Relaxed structures from a DFT study of a Si dangling bond (backed by two Si and one O) near the interface of HfSiO4 on Si(001)

They can include metastable forms and reference structures, such as a clean host or a free molecule. Learned potentials proposed many of the starting structures, and made any amorphous part.

A periodic cell (H3Hf19O88Si123, charge -1), relaxed in r2SCAN:
233
Lattice="10.8885 0 0 0 10.8885 0 -1.2979 0.0441 32.6726" pbc="T T T"
O 9.261 1.437 0.138
O 1.221 3.945 0.063
O 3.604 6.825 0.065
Si 4.838 5.78 0.423
Si 5.636 10.252 0.43
Si 0.264 5.231 0.451
Si 8.118 2.509 0.629
Si 7.447 8.66 0.617
Si 10.364 0.353 0.686
Si 2.297 2.893 0.745
Si 2.559 7.933 0.714
Si 9.342 4.19 1.729
Si 6.493 1.245 1.758
Si 6.465 6.881 1.784
Si 3.855 9.537 1.843
Si 3.861 4.161 1.899
Si 9.202 9.578 1.881
Si 1.057 1.42 2.039
Si 1.117 6.735 2.055
Si 5.207 2.695 3.148
Si 7.903 5.5 3.085
Si 2.484 0.006 3.226
Si 10.574 8.182 3.221
Si 7.869 0.036 3.277
Si 10.596 2.854 3.287
Si 5.139 8.159 3.273
Si 2.521 5.439 3.382
Si 6.579 4.097 4.498
Si 3.822 1.394 4.576
Si 9.24 1.435 4.602
Si 9.206 6.827 4.566
Si 1.099 9.535 4.569
Si 6.514 9.541 4.619
Si 1.096 4.111 4.684
Si 3.839 6.838 4.696
Si 10.633 0.044 5.918
Si 5.234 5.439 5.945
Si 5.161 0.033 5.962
Si 2.46 2.719 5.984
Si 7.894 2.78 5.957
Si 10.591 5.498 5.962
Si 2.441 8.207 5.989
Si 7.88 8.179 5.967
Si 1.093 1.367 7.346
Si 6.534 1.402 7.304
Si 3.838 4.103 7.303
Si 9.255 4.125 7.341
Si 1.069 6.846 7.324
Si 3.806 9.57 7.349
Si 9.271 9.563 7.281
Si 6.548 6.81 7.353
Si 7.905 0.028 8.641
Si 2.458 5.474 8.644
Si 2.45 0.025 8.729
Si -0.27 2.751 8.695
Si 5.186 2.756 8.674
Si 7.909 5.469 8.73
Si -0.276 8.214 8.673
Si 5.171 8.188 8.699
Si 3.846 1.407 10.048
Si 9.23 1.379 10.037
Si 1.121 4.127 10.033
Si 3.784 6.825 10.048
Si 6.568 9.561 10.035
Si 6.525 4.099 10.073
Si 9.274 6.863 10.057
Si 1.078 9.535 10.071
Si 5.22 0.045 11.395
Si 7.863 2.711 11.431
Si 2.501 2.783 11.395
Si -0.233 5.504 11.39
Si 5.153 5.478 11.411
Si 2.438 8.173 11.443
Si 7.913 8.209 11.431
Si -0.303 10.903 11.392
Si 1.115 1.385 12.651
Si 9.269 4.118 12.672
Si 3.854 9.57 12.716
Si 3.838 4.126 12.832
Si 6.512 6.845 12.758
Si 9.251 9.572 12.829
Si 6.521 1.36 12.877
Si 1.081 6.83 12.856
Si 2.445 0.023 14.009
Si -0.248 2.729 13.958
Si 7.872 5.418 14.032
Si 5.187 8.255 14.135
Si 5.154 2.748 14.248
Si 2.476 5.472 14.216
Si -0.283 8.224 14.213
Si 7.904 10.896 14.261
Si 9.435 1.378 15.412
Si 1.053 4.019 15.418
Si 9.103 6.842 15.427
Si 3.654 1.373 15.506
Si 3.869 6.881 15.54
Si 1.122 9.678 15.479
Si 6.622 4.081 15.552
Si 6.539 9.505 15.683
Si -0.498 5.301 16.57
Si 5.637 5.876 16.701
Si 8.37 2.962 16.772
Si 2.732 8.544 16.794
Si 4.902 10.793 16.82
Si 2.003 2.437 16.911
Si 7.328 7.551 16.875
Si -0.211 0.071 16.952
O 9.357 4.212 17.242
O 3.861 9.638 17.533
O 0.921 1.314 17.563
O 0.321 6.18 17.664
O 5.356 0.825 18.106
O 8.114 2.112 18.114
H 5.261 5.517 18.091
O 2.114 8.174 18.274
O 2.437 3.045 18.354
O 7.616 7.539 18.496
Hf 0.565 7.2 19.278
O 3.139 0.641 19.599
Si 4.767 1.005 19.595
O 9.883 8.558 19.789
Hf 3.181 9.412 19.835
O -0.359 0.484 19.859
Hf 8.795 1.749 19.931
Hf 1.471 2.071 19.862
O 9.791 5.896 19.994
O -0.149 3.264 20.104
O 4.135 7.736 20.133
O 5.069 2.45 20.226
O 4.275 5.049 20.244
O 7.481 0.401 20.3
O 1.895 6.287 20.34
Hf 8.228 7.294 20.349
O 1.246 9.258 20.275
O 8.299 3.66 20.47
Si -0.26 9.86 20.48
O 5.179 10.536 20.46
Si 9.704 4.397 20.703
Si 3.469 6.371 20.744
O 2.651 3.132 21.042
Si 4.178 3.609 20.979
O 7.571 8.99 21.265
Si 6.595 10.365 21.425
O 7.011 6.233 21.649
O 1.352 0.952 21.862
O 3.134 9.755 22.031
O 9.298 1.67 22.104
O -0.639 9.9 22.054
O 9.964 4.738 22.28
O 3.577 6.55 22.331
O 9.259 7.359 22.358
O 4.848 3.882 22.477
O 5.706 9.241 22.599
Si 2.631 0.296 22.678
O 6.884 0.555 22.653
O 3.811 1.341 22.905
Si 7.981 1.666 23.112
Si 9.632 6.025 23.216
Hf 7.309 8.003 23.18
Hf -0.209 0.41 23.275
Hf 6.509 5.047 23.288
Hf 4.088 8.196 23.294
O 7.266 3.094 23.358
O 5.703 6.963 23.886
O 8.217 5.861 24.039
O 2.036 7.996 24.004
O 1.827 10.903 24.077
Hf 4.565 2.671 24.162
O 0.005 6.178 24.197
O 8.869 0.997 24.345
O 7.818 9.123 24.663
Si 1.311 6.821 24.875
O -0.255 10.03 24.937
O 5.663 1.301 25.008
O 5.6 4.385 25.159
O 2.419 5.674 25.209
O 3.94 9.197 25.156
O 3.007 3.119 25.305
Hf 1.712 9.443 25.688
Hf 8.842 10.322 25.771
Si 2.522 4.388 26.188
O 0.942 7.688 26.194
Si 5.894 1.093 26.568
Si 4.506 9.261 26.677
O 7.429 0.672 26.914
O -1.068 1.182 26.944
O 1.065 4.267 26.922
O 5.64 8.163 27.052
O 5.04 10.725 27.066
Hf 5.703 4.417 27.18
O 1.202 10.637 27.198
O 5.617 2.489 27.302
O 3.581 4.606 27.433
O 8.979 9.184 27.396
O 3.152 9.093 27.532
O 7.622 4.712 27.718
Si 0.2 0.775 27.805
O 1.124 2.012 28.391
O 5.188 6.136 28.631
Si 5.796 7.646 28.606
Hf 8.4 1.09 28.664
Hf 0.597 4.093 28.767
O 9.566 3.208 28.875
Si 8.471 8.891 28.89
Si 8.642 4.6 28.968
O -0.927 5.612 29.045
O 7.382 7.676 28.977
O 3.53 0.841 29.055
O -0.593 0.295 29.172
O 7.836 10.263 29.463
Si 2.304 1.693 29.57
O 5.244 3.798 29.552
O 1.617 5.716 29.629
O 4.909 8.557 29.584
Hf 3.349 9.768 29.646
Hf 3.683 5.04 29.684
O 7.177 2.073 29.781
O -1.09 8.505 29.812
O 2.404 3.307 29.883
O 1.613 8.772 29.918
O 7.72 4.556 30.313
Si 6.551 3.4 30.423
Hf 0.177 7.015 30.385
O 1.568 0.674 30.607
Hf 0.193 10.1 30.73
O 3.978 5.392 31.575
O 3.854 10.261 31.552
O -0.943 6.098 31.714
H 6.58 8.3 31.922
O 6.127 3.197 31.962
O -1.038 10.791 32.041
O 0.406 8.425 32.05
H 1.705 2.233 32.328

A periodic cell (H3Hf19O88Si123, charge -1), relaxed in r2SCAN:
233
Lattice="10.8885 0 0 0 10.8885 0 -1.2979 0.0441 32.6726" pbc="T T T"
O 9.259 1.433 0.135
O 1.217 3.94 0.061
O 3.6 6.819 0.06
Si 0.26 5.226 0.45
Si 4.835 5.776 0.423
Si 5.634 10.247 0.43
Si 8.116 2.504 0.625
Si 7.444 8.656 0.616
Si 10.362 0.349 0.683
Si 2.293 2.888 0.745
Si 2.557 7.929 0.712
Si 9.337 4.187 1.726
Si 6.49 1.242 1.756
Si 6.461 6.877 1.784
Si 3.851 9.533 1.841
Si 3.857 4.157 1.898
Si 9.2 9.575 1.879
Si 1.053 1.416 2.04
Si 1.113 6.732 2.052
Si 5.204 2.691 3.147
Si 7.898 5.495 3.085
Si 10.57 8.178 3.22
Si 2.48 10.889 3.225
Si 7.865 0.032 3.275
Si 10.589 2.852 3.284
Si 5.134 8.156 3.273
Si 2.516 5.436 3.38
Si 6.574 4.093 4.498
Si 3.819 1.389 4.574
Si 9.233 1.433 4.6
Si 9.202 6.823 4.565
Si 1.094 9.53 4.569
Si 6.509 9.538 4.618
Si 1.089 4.109 4.681
Si 3.833 6.835 4.695
Si 10.627 0.043 5.915
Si 5.226 5.435 5.943
Si 5.158 0.03 5.963
Si 2.453 2.715 5.977
Si 7.888 2.776 5.959
Si 10.587 5.496 5.963
Si 2.436 8.202 5.991
Si 7.874 8.176 5.965
Si 1.087 1.366 7.342
Si 6.528 1.4 7.309
Si 3.829 4.097 7.299
Si 9.25 4.122 7.341
Si 1.064 6.842 7.329
Si 6.54 6.807 7.349
Si 3.801 9.567 7.35
Si 9.264 9.564 7.278
Si 7.902 0.025 8.645
Si 2.452 5.464 8.647
Si 2.444 0.027 8.725
Si -0.272 2.748 8.694
Si 5.173 2.753 8.675
Si 7.901 5.467 8.727
Si -0.281 8.221 8.67
Si 5.166 8.183 8.699
Si 9.234 1.376 10.037
Si 1.117 4.116 10.041
Si 3.777 6.817 10.046
Si 9.267 6.869 10.047
Si 6.559 9.56 10.037
Si 3.831 1.408 10.051
Si 6.516 4.095 10.069
Si 1.073 9.541 10.068
Si -0.295 0.022 11.403
Si 5.206 0.042 11.389
Si 7.861 2.709 11.418
Si 2.486 2.768 11.418
Si -0.241 5.515 11.371
Si 5.144 5.47 11.412
Si 2.436 8.176 11.428
Si 7.904 8.205 11.431
Si 9.254 4.14 12.647
Si 1.105 1.377 12.707
Si 3.845 9.566 12.713
Si 3.835 4.119 12.84
Si 1.076 6.834 12.831
Si 6.502 6.841 12.756
Si 9.251 9.571 12.825
Si 6.517 1.355 12.854
Si -0.255 2.778 13.961
Si 7.858 5.413 14.023
Si 2.446 0.018 14.069
Si 5.182 8.251 14.119
Si 5.166 2.727 14.246
Si 2.459 5.486 14.2
Si -0.307 8.194 14.207
Si 7.873 10.873 14.248
Si 9.308 1.476 15.359
Si 1.065 4.038 15.426
Si 9.084 6.824 15.432
Si 3.67 1.383 15.529
Si 3.868 6.876 15.524
Si 1.157 9.552 15.5
Si 6.605 4.088 15.556
Si 6.527 9.482 15.685
Si 0.442 0.753 16.191
Si -0.492 5.307 16.575
Si 5.615 5.871 16.692
Si 8.333 3.006 16.806
Si 2.769 8.497 16.832
Si 4.913 10.788 16.82
Si 2.097 2.523 16.91
Si 7.313 7.532 16.874
O 9.366 4.216 17.261
O 3.863 9.631 17.54
O 0.977 1.401 17.69
O 0.32 6.19 17.672
O 5.383 0.8 18.115
O 8.119 2.094 18.111
H 5.226 5.503 18.077
O 2.147 8.132 18.306
O 2.516 3.108 18.384
O 7.609 7.517 18.496
Hf 0.589 7.154 19.312
O 3.16 0.631 19.601
Si 4.789 0.987 19.6
O 9.896 8.525 19.749
O -0.41 0.404 19.77
Hf 1.512 2.087 19.837
Hf 8.809 1.717 19.925
Hf 3.193 9.399 19.856
O 9.81 5.868 20.005
O -0.131 3.237 20.113
O 5.099 2.431 20.231
O 4.149 7.726 20.164
O 7.486 0.378 20.292
O 4.321 5.04 20.257
Hf 8.235 7.265 20.344
O 1.249 9.23 20.277
O 1.925 6.242 20.365
O 8.314 3.634 20.465
Si -0.264 9.827 20.461
O 5.189 10.515 20.467
Si 9.718 4.367 20.712
Si 3.498 6.348 20.765
Si 4.21 3.594 20.98
O 2.683 3.127 21.052
O 7.586 8.967 21.258
Si 6.609 10.344 21.425
O 7.025 6.211 21.65
O 1.351 0.927 21.83
O 3.144 9.742 22.031
O -0.64 9.877 22.034
O 9.314 1.643 22.087
O 9.974 4.712 22.289
O 9.279 7.337 22.346
O 3.603 6.522 22.353
O 4.875 3.859 22.483
O 6.899 0.545 22.647
O 5.725 9.227 22.6
Si 2.63 0.286 22.661
O 3.807 1.331 22.901
Si 8 1.654 23.102
Si 9.647 6.008 23.214
Hf 7.33 7.983 23.178
Hf -0.202 0.384 23.258
Hf 6.527 5.025 23.296
Hf 4.109 8.181 23.297
O 7.313 3.093 23.351
O 5.724 6.953 23.892
O 8.232 5.859 24.04
O 2.05 7.987 23.998
O 1.825 10.895 24.06
Hf 4.547 2.662 24.164
O 0.019 6.168 24.194
O 8.888 0.984 24.334
O 7.833 9.115 24.654
Si 1.325 6.813 24.871
O -0.247 10.011 24.926
O 5.664 1.303 25
O 5.604 4.367 25.156
O 2.43 5.666 25.21
O 3.948 9.191 25.152
O 2.994 3.108 25.311
Hf 1.719 9.436 25.68
Hf 8.854 10.312 25.765
Si 2.52 4.383 26.192
O 0.954 7.682 26.189
Si 5.901 1.088 26.56
Si 4.511 9.257 26.675
O 7.436 0.665 26.902
O -1.062 1.176 26.936
O 1.063 4.269 26.925
O 5.644 8.159 27.05
O 5.046 10.722 27.058
Hf 5.705 4.408 27.182
O 1.208 10.637 27.183
O 5.625 2.48 27.3
O 3.583 4.596 27.433
O 8.985 9.174 27.39
O 3.156 9.091 27.528
O 7.624 4.706 27.716
Si 0.206 0.772 27.797
O 1.128 2.008 28.387
O 5.189 6.132 28.628
Si 5.799 7.64 28.604
Hf 8.404 1.085 28.655
Hf 0.598 4.088 28.77
O 9.568 3.201 28.872
Si 8.475 8.884 28.885
Si 8.644 4.593 28.966
O -0.925 5.606 29.045
O 7.386 7.67 28.974
O 3.532 0.835 29.053
O -0.588 0.288 29.163
O 5.247 3.793 29.545
O 7.839 10.257 29.453
Si 2.306 1.688 29.569
O 1.619 5.711 29.63
O 4.912 8.552 29.582
Hf 3.352 9.763 29.646
Hf 3.685 5.035 29.685
O 7.18 2.066 29.773
O -1.088 8.5 29.808
O 2.407 3.301 29.883
O 1.615 8.77 29.915
O 7.723 4.548 30.311
Si 6.553 3.391 30.418
Hf 0.178 7.011 30.386
O 1.568 0.671 30.605
Hf 0.193 10.097 30.727
O 3.979 5.387 31.575
O 3.854 10.256 31.55
O -0.944 6.094 31.713
H 6.574 8.296 31.921
O 6.126 3.188 31.955
O 0.406 8.422 32.047
O -1.04 10.789 32.037
H 1.701 2.229 32.327

A periodic cell (H3Hf19O88Si123, net moment 1 μB), relaxed in r2SCAN:
233
Lattice="10.8885 0 0 0 10.8885 0 -1.2979 0.0441 32.6726" pbc="T T T"
O 9.254 1.432 0.134
O 1.214 3.941 0.058
O 3.601 6.819 0.063
Si 0.259 5.228 0.447
Si 4.834 5.776 0.425
Si 5.634 10.248 0.434
Si 8.112 2.504 0.623
Si 7.441 8.654 0.614
Si 10.359 0.35 0.679
Si 2.29 2.888 0.739
Si 2.558 7.929 0.713
Si 9.336 4.185 1.724
Si 6.489 1.242 1.756
Si 6.46 6.876 1.784
Si 3.85 9.533 1.844
Si 3.854 4.155 1.895
Si 9.198 9.573 1.873
Si 1.051 1.415 2.035
Si 1.113 6.731 2.051
Si 5.2 2.689 3.143
Si 7.897 5.493 3.081
Si 10.567 8.177 3.215
Si 2.476 10.889 3.222
Si 7.864 0.029 3.271
Si 10.588 2.849 3.281
Si 5.133 8.154 3.272
Si 2.514 5.433 3.377
Si 6.571 4.09 4.492
Si 3.815 1.389 4.57
Si 9.232 1.428 4.595
Si 9.199 6.821 4.559
Si 1.089 9.528 4.564
Si 6.508 9.536 4.613
Si 1.089 4.105 4.677
Si 3.831 6.831 4.69
Si 10.622 0.036 5.913
Si 7.886 2.772 5.949
Si 5.225 5.432 5.938
Si 5.154 0.027 5.954
Si 2.452 2.714 5.977
Si 10.584 5.492 5.955
Si 2.432 8.2 5.982
Si 7.871 8.172 5.96
Si 1.083 1.36 7.334
Si 6.525 1.396 7.298
Si 3.83 4.097 7.297
Si 9.247 4.117 7.33
Si 1.061 6.839 7.317
Si 6.538 6.803 7.343
Si 3.797 9.564 7.339
Si 9.258 9.555 7.278
Si 7.89 0.019 8.638
Si 2.449 5.468 8.638
Si 2.44 0.019 8.715
Si -0.278 2.743 8.682
Si 5.178 2.749 8.668
Si 7.9 5.46 8.717
Si -0.285 8.205 8.666
Si 5.16 8.181 8.687
Si 3.832 1.401 10.035
Si 9.224 1.372 10.024
Si 1.112 4.114 10.023
Si 3.777 6.819 10.04
Si 9.262 6.851 10.046
Si 6.548 9.551 10.031
Si 6.519 4.093 10.064
Si 1.07 9.53 10.057
Si 5.192 0.038 11.388
Si 7.86 2.702 11.417
Si 2.496 2.778 11.388
Si -0.245 5.489 11.376
Si 5.147 5.472 11.401
Si 2.427 8.171 11.429
Si 7.895 8.194 11.419
Si -0.312 10.895 11.378
Si 1.105 1.375 12.64
Si 9.256 4.111 12.669
Si 3.833 9.561 12.725
Si 6.504 1.355 12.847
Si 3.836 4.123 12.822
Si 1.074 6.815 12.826
Si 6.501 6.834 12.758
Si 9.239 9.56 12.804
Si -0.225 2.746 13.947
Si 2.437 0.04 14.022
Si 7.86 5.405 14.036
Si 5.177 8.247 14.136
Si 5.163 2.747 14.231
Si 2.475 5.481 14.195
Si -0.318 8.18 14.177
Si 7.861 10.863 14.22
Si 9.324 1.437 15.331
Si 1.065 4.046 15.414
Si 9.09 6.822 15.434
Si 1.145 9.563 15.438
Si 3.683 1.385 15.503
Si 3.866 6.872 15.54
Si 6.606 4.081 15.565
Si 6.528 9.492 15.685
Si -0.495 5.301 16.582
Si -0.106 0.21 16.662
Si 5.626 5.874 16.71
Si 8.348 2.978 16.794
Si 2.75 8.515 16.824
Si 4.904 10.789 16.822
Si 2.054 2.48 16.884
Si 7.322 7.541 16.887
O 9.367 4.201 17.25
O 0.941 1.311 17.38
O 3.855 9.638 17.524
O 0.331 6.177 17.669
O 5.364 0.817 18.107
O 8.161 2.062 18.101
H 5.249 5.515 18.099
O 2.101 8.179 18.288
O 2.418 3.017 18.367
O 7.618 7.528 18.502
Hf 0.583 7.162 19.309
O 3.15 0.644 19.606
Si 4.783 0.997 19.601
O 9.904 8.55 19.748
O -0.344 0.435 19.774
Hf 8.823 1.719 19.939
Hf 3.194 9.411 19.883
Hf 1.525 2.106 19.95
O 9.811 5.88 20.001
O -0.117 3.255 20.13
O 4.154 7.731 20.106
O 5.09 2.444 20.226
O 4.331 5.045 20.248
O 7.499 0.381 20.291
O 1.939 6.25 20.335
O 1.26 9.222 20.311
O 8.32 3.636 20.443
Hf 8.238 7.281 20.362
Si -0.245 9.84 20.47
O 5.194 10.532 20.466
Si 9.713 4.382 20.713
Si 3.512 6.365 20.742
Si 4.24 3.616 21.001
O 2.698 3.167 21.082
O 7.593 8.982 21.266
Si 6.615 10.357 21.434
O 7.039 6.219 21.654
O 1.376 0.942 21.854
O 3.16 9.755 22.039
O -0.638 9.907 22.034
O 9.328 1.655 22.086
O 9.959 4.725 22.288
O 3.62 6.556 22.324
O 9.292 7.355 22.343
O 4.898 3.875 22.494
O 6.908 0.569 22.643
O 5.732 9.242 22.602
Si 2.655 0.294 22.691
O 3.824 1.35 22.904
Si 8.018 1.668 23.107
Si 9.658 6.028 23.216
Hf 7.342 8 23.192
Hf -0.191 0.388 23.289
Hf 6.548 5.035 23.323
Hf 4.127 8.188 23.317
O 7.341 3.111 23.356
O 5.733 6.965 23.899
O 8.246 5.894 24.05
O 2.074 7.991 24.008
O 1.839 10.901 24.078
Hf 4.56 2.677 24.189
O 0.041 6.177 24.178
O 8.905 0.993 24.335
O 7.836 9.141 24.654
Si 1.341 6.816 24.873
O -0.239 10.014 24.933
O 5.67 1.305 25.006
O 5.616 4.375 25.16
O 2.442 5.665 25.207
O 3.966 9.209 25.156
O 3 3.11 25.321
Hf 1.739 9.433 25.706
Hf 8.863 10.322 25.784
Si 2.524 4.388 26.2
O 0.962 7.68 26.191
Si 5.909 1.094 26.568
Si 4.525 9.265 26.682
O 7.446 0.679 26.905
O -1.055 1.179 26.937
O 1.065 4.279 26.926
O 5.651 8.16 27.053
O 5.061 10.726 27.072
Hf 5.71 4.417 27.203
O 1.206 10.636 27.195
O 5.623 2.489 27.298
O 3.586 4.605 27.438
O 8.985 9.172 27.392
O 3.159 9.098 27.518
O 7.628 4.712 27.725
Si 0.211 0.778 27.805
O 1.135 2.015 28.386
O 5.19 6.139 28.635
Si 5.803 7.647 28.611
Hf 8.409 1.096 28.665
Hf 0.602 4.094 28.773
O 9.572 3.206 28.877
Si 8.477 8.889 28.891
Si 8.649 4.598 28.976
O -0.921 5.61 29.049
O 7.388 7.676 28.983
O 3.54 0.842 29.052
O -0.585 0.299 29.169
O 5.253 3.804 29.539
O 7.843 10.265 29.453
Si 2.314 1.694 29.568
O 1.623 5.716 29.632
O 4.911 8.563 29.579
Hf 3.684 5.042 29.691
Hf 3.353 9.774 29.655
O 7.178 2.073 29.776
O -1.083 8.507 29.811
O 2.411 3.307 29.885
O 1.618 8.774 29.916
O 7.726 4.552 30.32
Si 6.553 3.398 30.421
Hf 0.181 7.016 30.388
O 1.578 0.671 30.6
Hf 0.198 10.101 30.729
O 3.983 5.387 31.581
O 3.853 10.26 31.555
O -0.944 6.099 31.714
H 6.57 8.293 31.918
O 6.12 3.191 31.956
O 0.409 8.426 32.05
O -1.039 10.793 32.035
H 1.698 2.228 32.322

A periodic cell (H3Hf19O88Si123, charge +1), relaxed in r2SCAN:
233
Lattice="10.8885 0 0 0 10.8885 0 -1.2979 0.0441 32.6726" pbc="T T T"
O 9.242 1.429 0.134
O 1.202 3.936 0.057
O 3.593 6.815 0.067
Si 0.251 5.225 0.445
Si 4.826 5.773 0.431
Si 5.628 10.246 0.443
Si 8.102 2.502 0.622
Si 7.432 8.648 0.614
Si 10.349 0.348 0.677
Si 2.278 2.883 0.736
Si 2.552 7.927 0.717
Si 9.327 4.182 1.721
Si 6.48 1.239 1.757
Si 6.451 6.873 1.786
Si 3.842 9.53 1.848
Si 3.843 4.149 1.893
Si 9.19 9.568 1.869
Si 1.04 1.412 2.034
Si 1.103 6.727 2.05
Si 5.188 2.684 3.139
Si 7.886 5.487 3.078
Si 10.555 8.171 3.209
Si 2.463 10.884 3.221
Si 7.855 0.023 3.266
Si 10.576 2.844 3.278
Si 5.123 8.149 3.272
Si 2.503 5.426 3.373
Si 6.559 4.084 4.487
Si 3.804 1.384 4.565
Si 9.221 1.421 4.59
Si 9.188 6.816 4.553
Si 1.075 9.521 4.559
Si 6.499 9.531 4.609
Si 1.077 4.1 4.673
Si 3.819 6.824 4.686
Si 5.142 0.022 5.947
Si 10.605 0.026 5.907
Si 7.873 2.764 5.941
Si 5.212 5.424 5.931
Si 10.572 5.487 5.947
Si 2.441 2.708 5.969
Si 2.418 8.193 5.974
Si 7.859 8.164 5.953
Si 1.07 1.351 7.318
Si 6.512 1.39 7.291
Si 3.817 4.091 7.29
Si 9.236 4.11 7.318
Si 1.048 6.832 7.31
Si 6.525 6.795 7.333
Si 9.24 9.545 7.275
Si 3.784 9.557 7.327
Si 2.436 5.462 8.629
Si 7.87 10.899 8.633
Si 2.425 0.013 8.698
Si -0.289 2.732 8.664
Si 5.166 2.743 8.659
Si 7.886 5.45 8.702
Si -0.3 8.196 8.658
Si 5.144 8.172 8.672
Si 3.812 1.394 10.017
Si 9.213 1.365 10.007
Si 1.1 4.099 10.004
Si 3.767 6.813 10.029
Si 9.245 6.837 10.033
Si 1.058 9.525 10.04
Si 6.522 9.54 10.025
Si 6.507 4.088 10.053
Si 5.156 0.029 11.376
Si 7.848 2.69 11.399
Si 2.491 2.776 11.375
Si -0.26 5.467 11.353
Si 5.138 5.469 11.391
Si 2.409 8.165 11.412
Si 7.872 8.176 11.403
Si -0.323 10.889 11.361
Si 1.092 1.375 12.621
Si 9.231 4.106 12.659
Si 3.803 9.546 12.728
Si 6.478 1.346 12.813
Si 3.831 4.122 12.812
Si 1.063 6.792 12.789
Si 6.483 6.827 12.758
Si 9.222 9.548 12.771
Si -0.209 2.77 13.93
Si 2.424 0.066 14.029
Si 7.843 5.397 14.039
Si -0.36 8.128 14.121
Si 5.161 8.243 14.141
Si 5.171 2.747 14.211
Si 2.472 5.491 14.175
Si 7.811 10.826 14.171
Si 9.208 1.474 15.247
Si 1.071 4.074 15.409
Si 9.074 6.807 15.438
Si 1.157 9.425 15.385
Si 3.71 1.4 15.499
Si 3.861 6.862 15.547
Si 6.599 4.075 15.575
Si 6.516 9.486 15.691
Si 0.025 0.327 16.216
Si -0.49 5.311 16.591
Si 5.62 5.868 16.721
Si 8.343 2.99 16.822
Si 4.909 10.796 16.829
Si 2.085 2.512 16.854
Si 7.318 7.538 16.901
Si 2.772 8.5 16.86
O 0.959 1.28 17.12
O 9.383 4.193 17.251
O 3.849 9.651 17.508
O 0.334 6.189 17.673
O 5.358 0.822 18.116
O 8.206 2.026 18.091
H 5.238 5.509 18.108
O 2.081 8.203 18.299
O 2.33 2.953 18.382
O 7.622 7.526 18.508
Hf 0.589 7.154 19.333
O 3.152 0.657 19.632
Si 4.788 1.006 19.617
O -0.318 0.425 19.747
O 9.914 8.559 19.737
Hf 8.846 1.707 19.96
O 9.821 5.88 20.011
Hf 3.199 9.431 19.952
Hf 1.552 2.14 20.071
O 4.164 7.745 20.081
O 5.099 2.457 20.229
O -0.101 3.263 20.174
O 7.51 0.381 20.295
O 4.374 5.06 20.253
O 1.971 6.239 20.32
O 8.33 3.63 20.425
Hf 8.242 7.285 20.381
O 1.266 9.203 20.354
Si -0.236 9.84 20.477
O 5.201 10.544 20.483
Si 9.71 4.386 20.73
Si 3.541 6.378 20.736
Si 4.29 3.642 21.027
O 2.737 3.222 21.133
O 7.604 8.989 21.276
Si 6.626 10.363 21.452
O 7.06 6.221 21.666
O 1.396 0.95 21.887
O -0.638 9.925 22.034
O 9.344 1.656 22.088
O 3.173 9.768 22.068
O 9.941 4.73 22.304
O 3.642 6.581 22.314
O 9.312 7.367 22.341
O 4.943 3.885 22.515
O 6.923 0.585 22.649
O 5.744 9.25 22.612
Si 2.675 0.304 22.735
O 3.839 1.367 22.918
Si 8.04 1.674 23.119
Si 9.674 6.045 23.226
Hf 7.361 8.008 23.209
Hf -0.181 0.376 23.322
O 7.385 3.126 23.374
Hf 6.579 5.036 23.363
Hf 4.154 8.187 23.351
O 5.752 6.971 23.918
O 2.102 7.994 24.026
O 8.267 5.933 24.07
O 1.851 10.909 24.111
Hf 4.572 2.69 24.22
O 0.066 6.186 24.171
O 8.927 0.995 24.342
O 7.841 9.164 24.658
Si 1.362 6.816 24.882
O -0.232 10.002 24.945
O 5.677 1.306 25.015
O 5.631 4.38 25.171
O 2.458 5.66 25.208
O 3.987 9.223 25.17
O 3.006 3.109 25.339
Hf 1.76 9.425 25.74
Hf 8.874 10.325 25.81
Si 2.527 4.39 26.214
O 0.977 7.671 26.202
Si 5.918 1.099 26.581
Si 4.542 9.271 26.699
O 7.457 0.69 26.912
O -1.047 1.176 26.943
O 1.066 4.287 26.932
O 5.661 8.162 27.066
O 5.076 10.73 27.091
Hf 5.714 4.425 27.233
O 1.201 10.624 27.217
O 5.624 2.496 27.3
O 3.589 4.611 27.45
O 8.983 9.162 27.401
O 3.165 9.103 27.519
O 7.631 4.717 27.74
Si 0.215 0.781 27.819
O 1.143 2.019 28.387
O 5.189 6.147 28.649
Si 5.806 7.652 28.627
Hf 8.413 1.105 28.68
Hf 0.604 4.097 28.781
O 9.574 3.207 28.887
Si 8.478 8.89 28.905
Si 8.653 4.601 28.991
O 7.389 7.678 29.004
O 3.549 0.847 29.055
O -0.917 5.612 29.059
O -0.585 0.309 29.182
O 5.259 3.813 29.534
O 7.846 10.27 29.457
Si 2.321 1.698 29.571
O 1.626 5.719 29.639
O 4.91 8.574 29.586
Hf 3.68 5.048 29.702
Hf 3.352 9.783 29.669
O 7.175 2.076 29.783
O -1.079 8.512 29.818
O 2.415 3.31 29.892
O 1.62 8.774 29.923
O 7.73 4.552 30.333
Si 6.551 3.403 30.427
Hf 0.183 7.02 30.395
O 1.586 0.667 30.598
Hf 0.2 10.103 30.736
O 3.983 5.384 31.59
O 3.849 10.264 31.566
O -0.947 6.103 31.717
H 6.556 8.287 31.918
O 6.108 3.193 31.959
O -1.042 10.796 32.036
O 0.405 8.429 32.057
H 1.685 2.22 32.32
